Relaxed structures from a DFT study of these cases:
- interstitial Cl in Ru (P63/mmc)
- a neutral Ru vacancy in Ru (P63/mmc)
- Cl trapped at a vacancy in Ru (P63/mmc)
- Cl migration by the interstitial mechanism in Ru (P63/mmc)

They can include metastable forms, forms that only their symmetry keeps from distorting, and reference structures, such as a clean host or a free molecule. Many lattices were held, and may come from another functional. Learned potentials proposed many of the starting structures, and made any amorphous part.

A supercell (1 Cl and 96 Ru atoms), relaxed in r2SCAN:
97
Lattice="10.8188 0 0 -5.4094 9.3694 0 0 0 12.783" pbc="T T T"
Ru -0.002 1.562 0.517
Ru 2.714 1.55 1.034
Ru 8.102 1.55 1.034
Ru -1.349 3.919 1.033
Ru 1.346 3.92 1.033
Ru -4.043 8.585 1.033
Ru 4.04 8.585 1.034
Ru 5.408 1.562 1.056
Ru 4.048 3.9 1.065
Ru 6.767 3.9 1.065
Ru -2.706 6.246 1.056
Ru -0.001 6.24 1.069
Ru 2.703 6.247 1.056
Ru 5.408 6.255 1.065
Ru -1.359 8.592 1.069
Ru 1.357 8.592 1.069
Cl 0.004 1.559 2.569
Ru 4.106 0.808 3.195
Ru 6.713 0.807 3.195
Ru 2.703 3.123 3.204
Ru 5.408 3.114 3.193
Ru 8.112 3.124 3.203
Ru -1.4 5.493 3.195
Ru 1.398 5.494 3.196
Ru 4.047 5.471 3.193
Ru 6.769 5.471 3.192
Ru -2.704 7.751 3.194
Ru -0.001 7.808 3.192
Ru 2.702 7.754 3.195
Ru 5.408 7.809 3.204
Ru 1.652 0.607 3.387
Ru 9.17 0.611 3.385
Ru -0.001 3.465 3.384
Ru 5.409 1.567 5.345
Ru 4.056 3.904 5.339
Ru 6.76 3.904 5.339
Ru -2.71 6.243 5.345
Ru 2.709 6.243 5.345
Ru 5.408 6.246 5.339
Ru -0.001 6.261 5.332
Ru -1.341 8.582 5.332
Ru 1.339 8.582 5.332
Ru -0.001 1.561 5.351
Ru 2.757 1.593 5.395
Ru 8.062 1.592 5.394
Ru -1.405 3.933 5.394
Ru 1.403 3.933 5.394
Ru -4.058 8.527 5.395
Ru 4.057 8.529 5.394
Ru 1.357 0.777 7.453
Ru 4.073 0.773 7.466
Ru 6.745 0.773 7.466
Ru 9.46 0.778 7.453
Ru -0.001 3.129 7.453
Ru 2.717 3.131 7.476
Ru 5.408 3.126 7.462
Ru 8.1 3.131 7.475
Ru -1.355 5.483 7.466
Ru 1.353 5.484 7.466
Ru 4.058 5.464 7.462
Ru 6.758 5.464 7.462
Ru -2.69 7.797 7.466
Ru -0.001 7.808 7.465
Ru 2.689 7.798 7.466
Ru 5.408 7.792 7.476
Ru -0.001 1.561 9.576
Ru 2.729 1.571 9.559
Ru 5.409 1.564 9.591
Ru 8.088 1.571 9.559
Ru -1.375 3.921 9.559
Ru 1.373 3.921 9.559
Ru 4.059 3.906 9.587
Ru 6.757 3.906 9.587
Ru -2.708 6.245 9.591
Ru 2.706 6.245 9.591
Ru 5.408 6.242 9.587
Ru -0.001 6.253 9.599
Ru -4.054 8.562 9.559
Ru -1.347 8.585 9.599
Ru 1.345 8.585 9.599
Ru 4.052 8.562 9.559
Ru 1.458 0.719 11.584
Ru 9.358 0.719 11.584
Ru -0.001 3.247 11.584
Ru 4.061 0.785 11.712
Ru 6.755 0.785 11.712
Ru 2.707 3.125 11.705
Ru 5.408 3.126 11.725
Ru 8.109 3.125 11.705
Ru -1.36 5.468 11.712
Ru 1.358 5.468 11.712
Ru 4.059 5.464 11.725
Ru 6.757 5.464 11.725
Ru -2.707 7.801 11.712
Ru -0.001 7.808 11.739
Ru 2.705 7.801 11.712
Ru 5.408 7.803 11.705

A supercell (1 Cl and 96 Ru atoms), relaxed in r2SCAN:
97
Lattice="10.8188 0 0 -5.4094 9.3694 0 0 0 12.783" pbc="T T T"
Ru -0.041 1.585 1.035
Ru 5.45 1.585 1.035
Ru 2.705 1.764 0.956
Ru -2.705 6.199 1.035
Ru -4.232 8.488 0.957
Ru -1.177 8.488 0.957
Ru 8.114 1.556 1.059
Ru -1.347 3.907 1.059
Ru 1.36 3.912 1.059
Ru 4.049 3.912 1.059
Ru 6.756 3.907 1.059
Ru 0.011 6.249 1.059
Ru 2.705 6.246 1.064
Ru 5.398 6.249 1.059
Ru 1.356 8.577 1.059
Ru 4.053 8.577 1.059
Cl 2.705 0 2.24
Ru 6.784 0.792 3.2
Ru 9.444 0.792 3.2
Ru -0.021 3.137 3.2
Ru 5.43 3.137 3.2
Ru 8.114 3.123 3.198
Ru 2.705 3.167 3.22
Ru -1.351 5.441 3.2
Ru 6.76 5.441 3.199
Ru 1.346 5.462 3.196
Ru 4.063 5.462 3.196
Ru 0.038 7.786 3.221
Ru 2.705 7.815 3.196
Ru 5.371 7.786 3.221
Ru 1.111 0.92 3.314
Ru 4.298 0.92 3.314
Ru -2.705 7.529 3.314
Ru 8.114 1.565 5.346
Ru -1.356 3.902 5.346
Ru 1.349 3.913 5.336
Ru 4.06 3.913 5.336
Ru 6.765 3.902 5.346
Ru 0.006 6.239 5.336
Ru 2.704 6.247 5.313
Ru 5.403 6.24 5.336
Ru 1.361 8.587 5.336
Ru 4.048 8.587 5.336
Ru -0.037 1.583 5.403
Ru 2.705 1.574 5.354
Ru 5.446 1.583 5.403
Ru -2.705 6.205 5.403
Ru -4.067 8.583 5.354
Ru -1.342 8.583 5.355
Ru 1.352 0.781 7.461
Ru 4.057 0.781 7.461
Ru 6.774 0.777 7.469
Ru 9.454 0.777 7.468
Ru -0.003 3.136 7.468
Ru 2.705 3.13 7.453
Ru 5.412 3.135 7.469
Ru 8.114 3.123 7.466
Ru -1.344 5.457 7.469
Ru 1.356 5.468 7.455
Ru 4.053 5.468 7.455
Ru 6.752 5.457 7.469
Ru -2.705 7.808 7.461
Ru 0.006 7.805 7.453
Ru 2.704 7.803 7.456
Ru 5.404 7.805 7.453
Ru -0.007 1.566 9.586
Ru 2.704 1.564 9.582
Ru 5.416 1.566 9.586
Ru 8.114 1.565 9.591
Ru -1.355 3.902 9.59
Ru 1.348 3.912 9.581
Ru 4.061 3.912 9.581
Ru 6.764 3.902 9.59
Ru -2.705 6.238 9.586
Ru 0.005 6.239 9.581
Ru 2.704 6.247 9.584
Ru 5.404 6.239 9.581
Ru -4.059 8.588 9.581
Ru -1.351 8.588 9.581
Ru 1.361 8.588 9.581
Ru 4.048 8.588 9.581
Ru 1.34 0.788 11.684
Ru 4.069 0.787 11.684
Ru 6.77 0.781 11.708
Ru 9.458 0.781 11.708
Ru -0.005 3.131 11.708
Ru 5.414 3.131 11.708
Ru 8.114 3.123 11.728
Ru 2.704 3.157 11.652
Ru -1.348 5.458 11.708
Ru 1.354 5.467 11.707
Ru 4.055 5.467 11.707
Ru 6.757 5.458 11.708
Ru -2.705 7.795 11.684
Ru 0.029 7.791 11.652
Ru 2.705 7.806 11.707
Ru 5.38 7.791 11.652

A supercell (1 Cl and 95 Ru atoms), relaxed in r2SCAN:
96
Lattice="10.8188 0 0 -5.4094 9.3694 0 0 0 12.783" pbc="T T T"
Ru 2.77 1.56 1.044
Ru 8.048 1.56 1.044
Ru -1.388 3.956 1.044
Ru 1.387 3.957 1.044
Ru -4.027 8.527 1.044
Ru 4.026 8.527 1.044
Ru 5.409 1.55 1.065
Ru 4.055 3.899 1.058
Ru 6.763 3.899 1.058
Ru -2.699 6.246 1.065
Ru 0 6.238 1.06
Ru 2.698 6.246 1.065
Ru 5.409 6.245 1.059
Ru -1.357 8.587 1.06
Ru 1.356 8.587 1.06
Cl 0 1.56 1.61
Ru 1.418 0.739 3.229
Ru 9.4 0.739 3.229
Ru 4.058 0.776 3.2
Ru 6.76 0.776 3.2
Ru 2.71 3.122 3.19
Ru 5.409 3.122 3.196
Ru 8.108 3.122 3.19
Ru -0.001 3.196 3.229
Ru -1.353 5.463 3.2
Ru 1.352 5.462 3.2
Ru 4.058 5.461 3.197
Ru 6.759 5.461 3.197
Ru -2.705 7.803 3.2
Ru 0 7.804 3.196
Ru 2.703 7.803 3.2
Ru 5.409 7.799 3.189
Ru -0.001 1.558 5.348
Ru 2.711 1.561 5.328
Ru 5.409 1.559 5.33
Ru 8.107 1.561 5.328
Ru -1.359 3.904 5.328
Ru 1.358 3.904 5.328
Ru 4.054 3.898 5.327
Ru 6.764 3.898 5.328
Ru -2.707 6.241 5.33
Ru -0.001 6.246 5.326
Ru 2.706 6.241 5.33
Ru 5.409 6.245 5.327
Ru -4.057 8.577 5.328
Ru -1.349 8.582 5.326
Ru 1.348 8.582 5.326
Ru 4.056 8.577 5.328
Ru 1.355 0.774 7.458
Ru 4.058 0.775 7.451
Ru 6.76 0.775 7.451
Ru 9.462 0.774 7.458
Ru -0.001 3.123 7.458
Ru 2.704 3.118 7.47
Ru 5.409 3.121 7.452
Ru 8.114 3.118 7.47
Ru -1.353 5.463 7.451
Ru 1.351 5.463 7.451
Ru 4.059 5.46 7.452
Ru 6.759 5.46 7.452
Ru -2.704 7.803 7.451
Ru -0.001 7.803 7.456
Ru 2.702 7.803 7.451
Ru 5.409 7.804 7.47
Ru -0.001 1.557 9.605
Ru 2.707 1.555 9.58
Ru 5.409 1.558 9.579
Ru 8.11 1.555 9.58
Ru -1.353 3.903 9.581
Ru 1.351 3.903 9.581
Ru 4.056 3.899 9.586
Ru 6.762 3.899 9.586
Ru -2.707 6.241 9.579
Ru -0.001 6.241 9.584
Ru 2.706 6.241 9.579
Ru 5.409 6.243 9.586
Ru -4.054 8.583 9.58
Ru -1.354 8.585 9.584
Ru 1.353 8.585 9.584
Ru 4.053 8.583 9.58
Ru 1.354 0.776 11.678
Ru 4.063 0.776 11.705
Ru 6.755 0.776 11.705
Ru 9.464 0.776 11.679
Ru 0 3.122 11.679
Ru 2.693 3.113 11.721
Ru 5.409 3.12 11.708
Ru 8.124 3.113 11.721
Ru -1.356 5.467 11.705
Ru 1.355 5.467 11.705
Ru 4.058 5.46 11.708
Ru 6.759 5.46 11.708
Ru -2.702 7.798 11.705
Ru -0.001 7.803 11.713
Ru 2.701 7.798 11.705
Ru 5.409 7.816 11.722
